Relaxed surfaces of Cs3AlF6 (Fm-3m)

Miller indices refer to the conventional cell with roughly a = 9.1 Å. A slab's termination, or an adsorbate's site, needn't be the most stable one. Unless it was free, the lattice is the bulk crystal's, which may come from another functional.

A (111) slab (6 Al, 18 Cs and 36 F atoms), relaxed in r2SCAN+rVV10:
60
Lattice="6.4975 0 0 0 11.254 0 0 0 32.2955" pbc="T T F"
Cs 0 11.218 8.184
F 1.942 0.947 9.803
F 4.556 0.947 9.803
F 3.249 3.212 9.822
Cs 0 3.918 9.81
F 1.308 6.755 9.837
F 5.19 6.755 9.837
F 0 9.024 9.801
Cs 3.249 9.115 9.862
Al 3.249 1.73 10.827
Al 0 7.492 10.825
F 3.249 0.224 11.888
F 1.946 2.461 11.903
F 4.551 2.461 11.903
Cs 3.249 5.477 11.872
F 0 6.017 11.91
F 1.268 8.26 11.902
F 5.23 8.26 11.902
Cs 0 11.215 12.227
Cs 0 3.824 13.669
Cs 3.249 9.072 13.691
Cs 3.249 1.565 14.613
Cs 0 7.627 14.774
F 1.972 5.51 14.851
F 4.526 5.51 14.851
F 0 1.462 15.089
F 1.283 10.505 15.099
F 5.214 10.505 15.099
F 3.249 7.433 15.978
Al 0 0 16.148
Al 3.249 5.627 16.148
F 3.249 3.821 16.317
F 1.283 0.749 17.196
F 5.214 0.749 17.196
F 0 9.792 17.206
F 1.972 5.744 17.444
F 4.526 5.744 17.444
Cs 0 3.627 17.522
Cs 3.249 9.689 17.683
Cs 3.249 2.182 18.605
Cs 0 7.43 18.626
Cs 0 0.039 20.068
F 1.268 2.994 20.393
F 5.23 2.994 20.393
F 0 5.237 20.385
Cs 3.249 5.777 20.424
F 1.946 8.793 20.393
F 4.551 8.793 20.393
F 3.249 11.03 20.407
Al 0 3.762 21.47
Al 3.249 9.524 21.469
Cs 3.249 2.139 22.434
F 0 2.23 22.495
F 1.308 4.499 22.459
F 5.19 4.499 22.459
Cs 0 7.336 22.485
F 3.249 8.042 22.474
F 1.942 10.307 22.493
F 4.556 10.307 22.493
Cs 0 0.036 24.112

A (410) slab (10 Al, 30 Cs and 60 F atoms), relaxed in r2SCAN+rVV10 with the first 36 atoms held:
100
Lattice="9.1888 0 0 -4.5944 18.9432 0 0 0 27.4943" pbc="T T F"
F 0 0.674 11.71
F 0 8.269 11.739
F -1.814 10.029 12.178
Al 0 10.029 12.178
F 1.814 10.029 12.178
Cs 4.594 10.029 12.178
F 4.594 0.44 12.647
F 0 11.789 12.618
Cs 2.297 2.786 12.736
Cs 6.892 2.786 12.736
F 4.594 5.132 12.824
F 4.594 12.726 12.853
F -2.78 14.486 13.293
Cs 0 14.486 13.293
F 2.78 14.486 13.293
Al 4.594 14.486 13.293
F 4.594 16.246 13.733
F 0 4.897 13.762
Cs 2.297 7.243 13.85
Cs 6.892 7.243 13.85
F 0 9.589 13.938
F 0 17.183 13.967
Cs 0 0 14.407
F 2.78 0 14.407
Al 4.594 0 14.407
F 6.408 0 14.407
F 4.594 1.76 14.847
F 4.594 9.354 14.876
Cs -2.297 11.7 14.964
Cs 2.297 11.7 14.964
F 0 2.697 15.081
F 4.594 14.046 15.053
Al 0 4.457 15.521
F 1.814 4.457 15.521
Cs 4.594 4.457 15.521
F 7.375 4.457 15.521
F 0 16.832 8.193
F 0 1.833 8.299
F 0 5.974 8.408
Cs 2.119 3.921 8.568
Cs 7.07 3.921 8.568
Cs 4.594 15.833 8.587
F 4.594 5.912 9.261
F 0 13.82 9.268
Al 0 15.559 9.339
F -1.807 15.49 9.381
F 1.807 15.49 9.381
F 4.594 10.482 9.478
F 4.594 18.393 9.522
Cs 2.356 8.311 9.566
Cs 6.832 8.311 9.566
Cs 4.594 0.564 9.681
Al 0 1.196 9.964
F 1.84 1.235 10.038
F 7.348 1.235 10.038
F 0 10.448 10.409
F 0 2.932 10.58
F 4.594 3.704 10.621
Cs -2.343 12.622 10.569
Cs 2.343 12.622 10.569
F 0 16.25 10.945
Al 4.594 5.493 11.033
F 2.784 5.509 11.053
F 6.405 5.509 11.053
Cs 0 5.635 11.129
F 4.594 7.284 11.436
F 4.594 14.936 11.505
Cs -2.522 17.368 11.733
Cs 2.522 17.368 11.733
Cs -2.351 16.222 15.862
Cs 2.351 16.222 15.862
F 0 6.255 15.964
F 4.594 7.123 16.035
F 0 14.618 16.09
F 0 18.496 16.206
F 2.758 8.813 16.553
F 6.431 8.813 16.553
Al 4.594 8.89 16.629
F 4.594 17.74 16.837
Cs 0 9.046 16.885
F 0 11.867 16.978
F 4.594 10.635 17.056
Cs 2.282 1.779 17.186
Cs 6.906 1.779 17.186
F 0 4.045 17.29
F -1.79 13.526 17.402
F 1.79 13.526 17.402
Al 0 13.542 17.466
Cs 2.498 6.095 18.041
Cs 6.691 6.095 18.041
F 4.594 4.015 18.227
Cs 4.594 13.365 18.18
F 4.594 8.233 18.295
F -2.784 17.943 18.564
F 2.784 17.943 18.564
Al 4.594 17.905 18.57
F 0 0.659 18.938
F 0 14.366 18.969
Cs 0 17.238 19.014
F 4.594 16.334 19.27

A (100) slab (3 Al, 9 Cs and 18 F atoms), relaxed in r2SCAN+rVV10 with the first 10 atoms held:
30
Lattice="6.4975 0 0 0 6.4975 0 0 0 28.3492" pbc="T T F"
Al 0 0 12.784
F 1.283 1.283 12.784
F 5.215 1.283 12.784
Cs 3.249 3.249 12.784
F 1.283 5.215 12.784
F 5.215 5.215 12.784
F 0 0 14.598
Cs 3.249 0 15.082
Cs 0 3.249 15.082
F 3.249 3.249 15.565
Cs 0 0 7.711
F 2.014 2.014 8.165
F 4.483 2.014 8.165
F 2.014 4.483 8.165
F 4.483 4.483 8.165
Al 3.249 3.249 8.415
F 3.249 3.249 10.142
Cs 3.249 0 10.457
Cs 0 3.249 10.457
F 0 0 10.929
Cs 0 0 17.391
F 1.967 1.967 17.38
F 4.53 1.967 17.38
Al 3.249 3.249 17.394
F 1.967 4.53 17.38
F 4.53 4.53 17.38
F 3.249 3.249 19.214
Cs 3.249 0 19.521
Cs 0 3.249 19.521
F 0 0 20.098

A (511) slab (12 Al, 36 Cs and 72 F atoms), relaxed in r2SCAN+rVV10 with the first 42 atoms held:
120
Lattice="12.995 0 0 -3.2487 16.8809 0 0 0 26.9903" pbc="T T F"
Cs 0 12.504 11.727
Cs 6.497 12.504 11.727
Cs 3.249 5.627 12.169
Cs 9.746 5.627 12.169
F -1.966 14.396 12.262
F 1.966 14.396 12.262
F 4.531 14.396 12.262
F 8.464 14.396 12.262
F 0 5.495 12.634
F 6.497 5.495 12.634
F 3.249 8.885 12.588
F 9.746 8.885 12.588
Al 3.249 15.63 12.611
Al 9.746 15.63 12.611
F -1.966 16.865 12.96
F 1.966 16.865 12.96
F 4.531 16.865 12.96
F 8.464 16.865 12.96
Cs 0 8.753 13.053
Cs 6.497 8.753 13.053
Cs 3.249 1.876 13.495
Cs 9.746 1.876 13.495
Cs 3.249 11.879 13.937
Cs 9.746 11.879 13.937
F 1.283 3.767 14.03
F 5.215 3.767 14.03
F 7.78 3.767 14.03
F 11.712 3.767 14.03
Al 0 5.002 14.379
Al 6.497 5.002 14.379
F 0 11.748 14.402
F 6.497 11.748 14.402
F 3.249 15.137 14.357
F 9.746 15.137 14.357
F 1.283 6.236 14.728
F 5.215 6.236 14.728
F 7.78 6.236 14.728
F 11.712 6.236 14.728
Cs 0 15.005 14.821
Cs 6.497 15.005 14.821
Cs 3.249 8.128 15.264
Cs 9.746 8.128 15.264
F 2.292 2.564 7.939
F 10.709 2.565 7.942
Cs 0.007 0.936 8.341
Cs -0.061 10.105 8.934
Cs 6.446 10.074 8.926
F 8.602 1.635 9.036
F 6.166 13.017 9.047
F 4.385 1.622 9.051
F 3.255 9.912 9.12
F 9.735 9.916 9.124
F -0.357 13.038 9.051
Al 3.156 2.828 9.405
Al 9.835 2.833 9.402
Cs 0.002 6.128 9.643
Cs 3.301 12.952 9.665
Cs 9.782 12.968 9.735
Cs 6.494 6.04 9.766
F 4.4 3.97 9.878
F 8.593 3.979 9.872
F 1.944 4.06 9.921
F 11.049 4.061 9.925
Cs 6.241 15.945 10.333
Cs 0.201 15.941 10.36
F 1.914 8.13 10.525
F 4.564 8.107 10.516
F 8.421 8.103 10.521
F 11.07 8.134 10.518
F 2.533 1.781 10.671
F 10.444 1.782 10.671
Al 3.245 9.332 10.825
Al 9.733 9.331 10.826
F 3.246 16.067 10.846
F 9.749 16.118 10.818
Cs 6.5 2.135 11.094
F -1.985 10.604 11.224
F 1.969 10.603 11.209
F 4.539 10.582 11.218
F 8.438 10.577 11.215
Cs -0.006 2.573 11.687
Cs 0.006 1.178 15.303
F -1.264 10.029 15.766
F 7.777 10.029 15.781
F 1.308 10.055 15.776
F 5.207 10.051 15.772
Cs 6.495 1.617 15.896
F 6.5 4.566 16.144
F -0.002 4.514 16.172
Al 0.013 11.301 16.164
Al 6.501 11.3 16.165
F 2.551 1.97 16.319
F 10.462 1.971 16.32
F -1.324 12.498 16.472
F 1.325 12.53 16.47
F 5.182 12.525 16.474
F 7.832 12.502 16.466
Cs 9.546 4.691 16.63
Cs 3.505 4.687 16.657
F -1.303 16.571 17.065
F 7.802 16.572 17.069
F 1.153 16.653 17.118
F 5.346 16.662 17.112
Cs 3.252 14.593 17.224
Cs -0.036 7.664 17.255
Cs 6.445 7.68 17.326
Cs 9.744 14.504 17.347
Al 3.16 0.919 17.588
Al 9.839 0.923 17.585
F 8.61 2.129 17.939
F 3.58 7.615 17.944
F 10.103 7.594 17.939
F 0.011 10.716 17.867
F 6.492 10.721 17.871
F 4.393 2.116 17.954
Cs 9.807 10.527 18.057
Cs 3.3 10.559 18.064
Cs -0.007 2.815 18.649
F 2.286 1.187 19.048
F 10.702 1.187 19.051

A (210) slab (5 Al, 15 Cs and 30 F atoms), relaxed in r2SCAN+rVV10 with the first 16 atoms held:
50
Lattice="9.1888 0 0 -4.5944 10.2734 0 0 0 26.6534" pbc="T T F"
F 0 4.921 11.704
F 4.594 1.623 12.083
Cs -2.297 7.191 12.299
Cs 2.297 7.191 12.299
F 0 2.487 12.515
F 0 9.462 12.895
F -1.814 4.109 13.327
Al 0 4.109 13.327
F 1.814 4.109 13.327
Cs 4.594 4.109 13.327
F 4.594 9.03 13.759
F 0 5.732 14.138
Cs 2.297 1.027 14.354
Cs 6.892 1.027 14.354
F 4.594 6.596 14.57
F 0 3.298 14.949
Cs 2.222 9.904 8.321
F 4.565 4.493 8.667
F -0.469 1.659 9.042
F 4.2 7.71 8.97
Cs -0.145 6.177 9.079
F 6.223 6.248 9.333
Al 4.449 6.043 9.415
F 2.657 5.851 9.501
F 4.653 0.846 9.676
Cs 2.266 2.833 10.206
Cs 6.788 3.067 10.447
F 0.138 8.627 10.448
Cs -4.5 10.076 11.049
F 4.566 5.877 11.15
F 6.458 0.025 11.316
F -1.774 10.229 11.289
Al 0.029 10.259 11.266
F 2.73 8.194 15.338
Al 4.565 8.233 15.387
F -2.82 8.264 15.364
F 4.623 2.342 15.504
Cs -0.094 8.416 15.605
Cs 2.401 5.152 16.206
F 4.456 9.865 16.206
Cs -2.266 5.385 16.447
F 4.536 7.373 16.977
Al 4.74 2.176 17.239
F 6.532 2.367 17.153
F 2.966 1.971 17.321
Cs 0.145 2.042 17.575
F 0.469 6.56 17.611
F 4.989 0.509 17.684
F 4.624 3.726 17.986
Cs 2.372 8.589 18.333

A (110) slab (4 Al, 12 Cs and 24 F atoms), relaxed in r2SCAN+rVV10 with the first 16 atoms held:
40
Lattice="6.4975 0 0 0 9.1888 0 0 0 28.6916" pbc="T T F"
Cs 0 0 12.721
Cs 3.249 2.297 12.721
F 0 2.78 12.721
Al 0 4.594 12.721
F 0 6.408 12.721
Cs 3.249 6.892 12.721
F 1.283 4.594 14.004
F 5.215 4.594 14.004
F 1.966 0 14.687
F 4.531 0 14.687
Al 3.249 0 15.97
F 3.249 1.814 15.97
Cs 0 2.297 15.97
Cs 3.249 4.594 15.97
Cs 0 6.892 15.97
F 3.249 7.375 15.97
F 1.896 0 8.381
F 4.602 0 8.381
Cs 3.249 4.594 9.33
Al 3.249 0 9.537
F 3.249 1.84 9.636
Cs 0 1.967 9.552
Cs 0 7.221 9.552
F 3.249 7.348 9.636
F 1.989 0 10.885
F 4.508 0 10.885
F 1.291 4.594 11.398
F 5.206 4.594 11.398
F 1.958 0 17.294
F 4.54 0 17.294
F 1.259 4.594 17.807
F 5.238 4.594 17.807
Cs 3.249 2.627 19.14
F 0 2.754 19.055
F 0 6.435 19.055
Cs 3.249 6.562 19.14
Al 0 4.594 19.154
Cs 0 0 19.361
F 1.353 4.594 20.31
F 5.144 4.594 20.31

A (311) slab (8 Al, 24 Cs and 48 F atoms), relaxed in r2SCAN+rVV10 with the first 30 atoms held:
80
Lattice="11.254 0 0 3.7513 12.4417 0 0 0 27.4621" pbc="T T F"
F 8.638 2.129 11.799
F 9.773 5.893 11.799
F 10.513 8.349 11.799
F 11.648 12.114 11.799
Al 9.378 0.566 12.346
Al 11.254 6.786 12.346
F 10.859 1.459 12.893
F 11.995 5.223 12.893
F 12.735 7.68 12.893
F 13.87 11.444 12.893
Cs 5.627 1.697 13.038
Cs 7.503 7.917 13.038
F 6.368 4.867 13.475
F 8.243 11.087 13.475
Cs 1.876 2.828 13.731
Cs 3.751 9.049 13.731
F 8.638 0.789 13.987
F 10.513 7.01 13.987
Cs 9.378 3.959 14.424
Cs 11.254 10.18 14.424
F 3.011 0.432 14.569
F 4.146 4.197 14.569
F 4.886 6.653 14.569
F 6.021 10.417 14.569
Al 5.627 5.09 15.116
Al 7.503 11.311 15.116
F 6.368 3.527 15.663
F 7.108 5.983 15.663
F 8.243 9.748 15.663
F 8.984 12.204 15.663
Cs 4.149 11.835 8.174
F 4.33 8.994 8.733
F 11.348 10.879 8.746
F 9.166 4.139 8.765
Cs 9.917 6.89 8.861
F 4.556 0.911 9.061
Cs 7.628 1.246 9.1
F 2.083 1.292 9.321
F 2.887 3.658 9.373
F 6.268 10.292 9.478
F 5.352 6.895 9.66
Al 5.725 8.605 9.712
Al 3.588 2.142 9.799
F 7.44 8.167 9.855
F 5.107 2.964 10.313
Cs 11.221 3.356 10.422
Cs 12.989 9.61 10.488
Cs 9.135 10.747 10.46
F 10.171 0.317 10.688
Cs 7.266 4.807 10.662
F 12.036 6.557 10.711
F 5.188 8.858 11.35
F 3.222 1.815 11.479
Cs 3.535 5.634 11.548
Cs 5.489 11.861 11.89
Cs 0.138 0.016 15.572
Cs 2.092 6.243 15.914
F 13.659 10.061 15.983
F 11.693 3.018 16.112
F 4.845 5.319 16.751
Cs 9.615 7.07 16.8
F 6.71 11.559 16.774
Cs 7.746 1.129 17.002
Cs 3.892 2.266 16.974
Cs 5.66 8.52 17.04
F 11.774 8.912 17.149
F 9.441 3.709 17.607
Al 13.293 9.734 17.663
Al 11.156 3.271 17.75
F 11.529 4.981 17.802
F 10.613 1.584 17.984
F 2.74 8.218 18.089
F 3.544 10.584 18.141
Cs 9.253 10.63 18.362
F 12.325 10.965 18.401
Cs 6.964 4.986 18.601
F 5.533 0.997 18.716
F 1.297 2.882 18.729
F 7.715 7.737 18.697
Cs 1.478 0.041 19.288

A (410) slab (10 Al, 30 Cs and 60 F atoms), relaxed in r2SCAN+rVV10 with the first 34 atoms held:
100
Lattice="9.1888 0 0 -4.5944 18.9432 0 0 0 27.5231" pbc="T T F"
Cs 0 8.914 12.09
F 2.78 8.914 12.09
Al 4.594 8.914 12.09
F 6.408 8.914 12.09
F 4.594 10.674 12.53
Cs 2.297 1.671 12.647
Cs 6.892 1.671 12.647
F 4.594 18.269 12.559
F 0 4.017 12.736
F 0 11.612 12.764
F -1.814 13.372 13.204
Al 0 13.372 13.204
F 1.814 13.372 13.204
Cs 4.594 13.372 13.204
F 0 15.132 13.644
F 4.594 3.783 13.673
Cs 2.297 6.129 13.762
Cs 6.892 6.129 13.762
F 4.594 8.474 13.85
F 4.594 16.069 13.879
F -2.78 17.829 14.319
Cs 0 17.829 14.319
F 2.78 17.829 14.319
Al 4.594 17.829 14.319
F 0 0.646 14.759
F 0 8.24 14.787
Cs -2.297 10.586 14.876
Cs 2.297 10.586 14.876
F 4.594 1.583 14.993
F 0 12.932 14.964
Cs 0 3.343 15.433
F 2.78 3.343 15.433
Al 4.594 3.343 15.433
F 6.408 3.343 15.433
Cs 7 3.399 8.237
F 4.613 15.948 8.233
F 5.089 5.538 8.515
Cs 0.028 14.548 8.555
F 4.614 12.825 8.962
F -2.765 14.493 9.247
Al 4.616 14.538 9.213
F 4.798 1.53 9.278
F -0.078 5.009 9.25
F 2.811 14.49 9.265
Cs 2.474 7.063 9.505
F -0.029 10.069 9.533
F 0.061 17.25 9.515
Cs -4.488 18.719 9.548
Cs 6.923 7.338 9.554
F 2.911 0.02 10.012
Al 0.095 18.916 10.026
F 1.884 18.852 10.085
F 4.591 9.318 10.326
F -0.15 2.69 10.505
Cs 2.289 11.532 10.458
Cs -2.283 11.568 10.482
Cs 4.497 4.178 10.821
F 4.629 15.022 10.896
F 1.771 4.432 10.988
Al -0.034 4.459 10.976
F 7.318 4.507 11.037
F -0.002 13.844 11.423
F 0.006 6.217 11.476
F 4.59 7.112 11.679
Cs -2.113 16.203 11.684
Cs 2.181 16.201 11.704
F 4.645 0.033 11.776
F 4.544 12.224 15.747
F 4.599 5.145 15.844
Cs -2.482 14.998 15.839
Cs 2.414 14.999 15.819
F -0.006 6.041 16.047
F 4.597 17.357 16.1
F -1.771 7.825 16.535
Al 0.034 7.798 16.547
F 1.87 7.751 16.486
F -0.034 16.179 16.627
Cs 4.692 8.08 16.702
Cs 2.283 0.689 17.041
F 0.15 9.567 17.018
Cs 6.9 0.725 17.065
F 4.598 2.939 17.197
F 2.71 12.349 17.438
F -2.911 12.238 17.512
Al 4.5 12.285 17.497
F 0.029 2.188 17.99
Cs 2.266 4.919 17.969
Cs 6.714 5.194 18.019
Cs -0.106 12.482 17.975
F 4.534 13.95 18.008
F 4.391 10.728 18.245
F 0.078 7.249 18.273
F -1.829 16.708 18.276
Al -0.022 16.662 18.31
F 1.784 16.71 18.258
F -0.019 18.375 18.561
F 4.099 6.72 19.008
Cs 4.567 16.652 18.968
Cs 2.188 8.859 19.286
F -0.019 15.253 19.29

A (100) slab (6 Al, 18 Cs and 36 F atoms), relaxed in r2SCAN+rVV10:
60
Lattice="9.1888 0 0 0 9.1888 0 0 0 30.1632" pbc="T T F"
Cs 6.892 2.297 8.621
Cs 6.892 6.892 8.621
F 4.942 0 8.761
F 8.841 4.594 8.761
Cs 0.399 0 10.34
Cs 4.195 4.594 10.34
F 6.727 0 10.527
F 7.056 4.594 10.527
Al 4.862 0 10.561
F 4.895 1.835 10.597
F 8.888 2.76 10.597
Al 8.921 4.594 10.561
F 8.888 6.429 10.597
F 4.895 7.354 10.597
F 3.079 0 10.69
F 1.516 4.594 10.69
F 4.958 0 12.365
F 8.825 4.594 12.365
Cs 2.297 2.297 12.851
Cs 6.892 2.297 12.869
Cs 2.297 6.892 12.851
Cs 6.892 6.892 12.869
F 0.14 0 13.239
F 4.454 4.594 13.239
Al 0.111 0 15.082
F 1.925 0 15.082
Cs 4.689 0 15.082
F 7.5 0 15.082
F 0.128 1.81 15.082
F 4.466 2.785 15.082
F 2.669 4.594 15.082
Al 4.484 4.594 15.082
F 6.284 4.594 15.082
Cs 9.095 4.594 15.082
F 4.466 6.404 15.082
F 0.128 7.379 15.082
F 0.14 0 16.924
F 4.454 4.594 16.924
Cs 2.297 2.297 17.312
Cs 6.892 2.297 17.294
Cs 2.297 6.892 17.312
Cs 6.892 6.892 17.294
F 4.958 0 17.798
F 8.825 4.594 17.798
F 3.079 0 19.473
F 1.516 4.594 19.473
Al 4.862 0 19.602
F 6.727 0 19.636
F 4.895 1.835 19.566
F 8.888 2.76 19.566
F 7.056 4.594 19.636
Al 8.921 4.594 19.602
F 8.888 6.429 19.566
F 4.895 7.354 19.566
Cs 0.399 0 19.823
Cs 4.195 4.594 19.823
F 4.942 0 21.402
F 8.841 4.594 21.402
Cs 6.892 2.297 21.542
Cs 6.892 6.892 21.542

A (100) slab (10 Al, 30 Cs and 60 F atoms), relaxed in r2SCAN+rVV10 with the first 28 atoms held:
100
Lattice="9.1888 0 0 0 9.1888 0 0 0 39.352" pbc="T T F"
F 0 0 16.896
F 4.594 4.594 16.896
Cs 2.297 2.297 17.379
Cs 6.892 2.297 17.379
Cs 2.297 6.892 17.379
Cs 6.892 6.892 17.379
F 4.594 0 17.862
F 0 4.594 17.862
Cs 0 0 19.676
F 2.78 0 19.676
Al 4.594 0 19.676
F 6.408 0 19.676
F 4.594 1.814 19.676
F 0 2.78 19.676
Al 0 4.594 19.676
F 1.814 4.594 19.676
Cs 4.594 4.594 19.676
F 7.375 4.594 19.676
F 0 6.408 19.676
F 4.594 7.375 19.676
F 4.594 0 21.49
F 0 4.594 21.49
Cs 2.297 2.297 21.973
Cs 6.892 2.297 21.973
Cs 2.297 6.892 21.973
Cs 6.892 6.892 21.973
F 0 0 22.456
F 4.594 4.594 22.456
Cs 6.892 2.297 8.657
Cs 6.892 6.892 8.657
F 4.938 0 8.788
F 8.845 4.594 8.788
Cs 0.389 0 10.343
Cs 4.206 4.594 10.343
Al 4.847 0 10.587
F 6.713 0 10.563
F 4.879 1.834 10.619
F 8.905 2.76 10.619
F 7.07 4.594 10.563
Al 8.936 4.594 10.587
F 8.905 6.428 10.619
F 4.879 7.355 10.619
F 3.062 0 10.708
F 1.532 4.594 10.708
F 4.929 0 12.392
F 8.854 4.594 12.392
Cs 2.297 2.297 12.863
Cs 6.892 2.297 12.884
Cs 2.297 6.892 12.863
Cs 6.892 6.892 12.884
F 0.117 0 13.233
F 4.477 4.594 13.233
F 7.433 0 15.042
F 6.35 4.594 15.042
Al 0.05 0 15.067
F 1.863 0 15.117
Cs 4.639 0 15.111
F 0.063 1.811 15.076
F 4.531 2.784 15.076
F 2.731 4.594 15.117
Al 4.544 4.594 15.067
Cs 9.145 4.594 15.111
F 4.531 6.405 15.076
F 0.063 7.378 15.076
F 1.863 0 24.235
Cs 4.639 0 24.241
F 2.731 4.594 24.235
Cs 9.145 4.594 24.241
Al 0.05 0 24.285
F 7.433 0 24.31
F 0.063 1.811 24.276
F 4.531 2.784 24.276
Al 4.544 4.594 24.285
F 6.35 4.594 24.31
F 4.531 6.405 24.276
F 0.063 7.378 24.276
F 0.117 0 26.119
F 4.477 4.594 26.119
Cs 2.297 2.297 26.489
Cs 6.892 2.297 26.468
Cs 2.297 6.892 26.489
Cs 6.892 6.892 26.468
F 4.929 0 26.96
F 8.854 4.594 26.96
F 3.062 0 28.644
F 1.532 4.594 28.644
F 4.879 1.834 28.733
F 8.905 2.76 28.733
F 8.905 6.428 28.733
F 4.879 7.355 28.733
Al 4.847 0 28.765
F 6.713 0 28.789
F 7.07 4.594 28.789
Al 8.936 4.594 28.765
Cs 0.389 0 29.009
Cs 4.206 4.594 29.009
F 4.938 0 30.564
F 8.845 4.594 30.564
Cs 6.892 2.297 30.695
Cs 6.892 6.892 30.695

A (110) slab (6 Al, 18 Cs and 36 F atoms), relaxed in r2SCAN+rVV10 with the first 20 atoms held:
60
Lattice="6.4975 0 0 0 9.1888 0 0 0 35.1891" pbc="T T F"
F 1.966 0 14.687
F 4.531 0 14.687
Al 3.249 0 15.97
F 3.249 1.814 15.97
Cs 0 2.297 15.97
Cs 3.249 4.594 15.97
Cs 0 6.892 15.97
F 3.249 7.375 15.97
F 1.966 0 17.253
F 4.531 0 17.253
F 1.283 4.594 17.936
F 5.215 4.594 17.936
Cs 0 0 19.219
Cs 3.249 2.297 19.219
F 0 2.78 19.219
Al 0 4.594 19.219
F 0 6.408 19.219
Cs 3.249 6.892 19.219
F 1.283 4.594 20.502
F 5.215 4.594 20.502
F 1.903 0 8.415
F 4.594 0 8.415
Cs 3.249 4.594 9.19
Al 3.249 0 9.579
Cs 0 1.96 9.566
Cs 0 7.228 9.566
F 3.249 1.843 9.673
F 3.249 7.346 9.673
F 1.984 0 10.928
F 4.513 0 10.928
F 1.293 4.594 11.251
F 5.204 4.594 11.251
F 0 2.788 12.566
Al 0 4.594 12.56
F 0 6.401 12.566
Cs 3.249 2.324 12.673
Cs 3.249 6.865 12.673
Cs 0 0 12.828
F 1.288 4.594 13.86
F 5.209 4.594 13.86
F 1.961 0 21.329
F 4.537 0 21.329
Cs 3.249 4.594 22.361
Cs 0 2.271 22.516
Cs 0 6.918 22.516
Al 3.249 0 22.629
F 3.249 1.806 22.623
F 3.249 7.383 22.623
F 1.956 0 23.938
F 4.542 0 23.938
F 1.265 4.594 24.261
F 5.233 4.594 24.261
F 0 2.751 25.516
F 0 6.437 25.516
Cs 3.249 2.634 25.623
Al 0 4.594 25.61
Cs 3.249 6.555 25.623
Cs 0 0 25.999
F 1.346 4.594 26.774
F 5.152 4.594 26.774

A (410) slab (15 Al, 45 Cs and 90 F atoms), relaxed in r2SCAN+rVV10 with the first 56 atoms held:
150
Lattice="9.1888 0 0 -4.5944 18.9432 0 0 0 33.0658" pbc="T T F"
F 4.594 16.246 13.733
F 0 4.897 13.762
Cs 2.297 7.243 13.85
Cs 6.892 7.243 13.85
F 0 9.589 13.938
F 0 17.183 13.967
Cs 0 0 14.407
F 2.78 0 14.407
Al 4.594 0 14.407
F 6.408 0 14.407
F 4.594 1.76 14.847
F 4.594 9.354 14.876
Cs -2.297 11.7 14.964
Cs 2.297 11.7 14.964
F 0 2.697 15.081
F 4.594 14.046 15.053
Al 0 4.457 15.521
F 1.814 4.457 15.521
Cs 4.594 4.457 15.521
F 7.375 4.457 15.521
F 0 6.217 15.961
F 0 13.812 15.99
Cs -2.297 16.157 16.079
Cs 2.297 16.157 16.079
F 4.594 7.155 16.196
F 0 18.503 16.167
Cs 0 8.914 16.636
F 2.78 8.914 16.636
Al 4.594 8.914 16.636
F 6.408 8.914 16.636
F 4.594 10.674 17.076
F 4.594 18.269 17.104
Cs 2.297 1.671 17.193
Cs 6.892 1.671 17.193
F 0 4.017 17.281
F 0 11.612 17.31
F -1.814 13.372 17.75
Al 0 13.372 17.75
F 1.814 13.372 17.75
Cs 4.594 13.372 17.75
F 4.594 3.783 18.219
F 0 15.132 18.19
Cs 2.297 6.129 18.307
Cs 6.892 6.129 18.307
F 4.594 8.474 18.396
F 4.594 16.069 18.424
F -2.78 17.829 18.864
Cs 0 17.829 18.864
F 2.78 17.829 18.864
Al 4.594 17.829 18.864
F 0 0.646 19.304
F 0 8.24 19.333
Cs -2.297 10.586 19.421
Cs 2.297 10.586 19.421
F 4.594 1.583 19.539
F 0 12.932 19.51
F 0 16.687 8.029
F 0 1.747 8.315
F 0 5.976 8.409
Cs 2.099 3.883 8.542
Cs 7.09 3.883 8.542
Cs 4.594 15.842 8.598
F 4.594 5.996 9.235
Al 0 15.581 9.33
F -1.805 15.5 9.39
F 1.805 15.5 9.39
F 4.594 10.458 9.502
F 0 13.844 9.499
Cs 4.594 0.494 9.638
Cs 2.355 8.272 9.556
Cs 6.834 8.272 9.556
F 4.594 18.361 9.639
Al 0 1.181 10.006
F 1.841 1.21 10.07
F 7.348 1.21 10.07
F 4.594 3.699 10.444
F 0 10.412 10.397
F 0 2.935 10.542
Cs -2.385 12.59 10.575
Cs 2.385 12.59 10.575
F 0 16.495 10.822
F 2.784 5.484 10.994
Al 4.594 5.458 10.972
F 6.405 5.484 10.994
Cs 0 5.614 11.136
F 4.594 7.22 11.504
F 4.594 14.914 11.492
F 0 0.747 11.784
F 0 8.259 11.771
Cs -2.538 17.373 11.778
Cs 2.538 17.373 11.778
F -1.818 10.006 12.184
Al 0 10.023 12.165
F 1.818 10.006 12.184
Cs 4.594 9.964 12.198
F 4.594 0.45 12.621
F 0 11.783 12.594
Cs 2.355 2.731 12.704
Cs 6.834 2.731 12.704
F 4.594 4.96 12.72
F 4.594 12.705 12.849
Cs 0 14.546 13.111
F -2.785 14.47 13.283
F 2.785 14.47 13.283
Al 4.594 14.473 13.275
F 2.777 3.348 19.976
Al 4.594 3.323 20
F 6.412 3.348 19.976
Cs 0 3.428 19.979
F 4.594 5.077 20.425
F 4.594 12.642 20.375
Cs -2.473 14.955 20.474
Cs 2.473 14.955 20.474
F 4.594 17.383 20.642
F 0 6.102 20.729
Cs 4.594 7.737 20.993
F -1.814 7.879 21.1
Al 0 7.881 21.127
F 1.814 7.879 21.1
Cs 2.124 0.661 21.441
Cs 7.065 0.661 21.441
F 0 9.677 21.51
F 4.594 10.419 21.577
F 4.594 2.898 21.78
F 0 18.3 21.814
F -2.764 12.124 22.075
F 2.764 12.124 22.075
Al 4.594 12.181 22.147
F 0 15.33 22.167
Cs 0 12.486 22.41
F 4.594 13.935 22.546
Cs 2.397 5.16 22.729
Cs 6.792 5.16 22.729
F 0 3.494 22.819
F -1.791 16.892 22.8
F 1.791 16.892 22.8
F 0 7.512 22.9
Al 0 16.924 22.892
F 0 0.647 23.581
Cs 2.505 9.433 23.595
Cs 6.684 9.433 23.595
Cs 4.594 16.611 23.637
F 4.594 7.319 23.718
F 4.594 11.565 23.825
F 1.814 2.323 23.992
F 7.374 2.323 23.992
Al 0 2.31 24.125
Cs 4.594 1.469 24.476
F 0 17.45 24.52
F 0 2.827 25.729
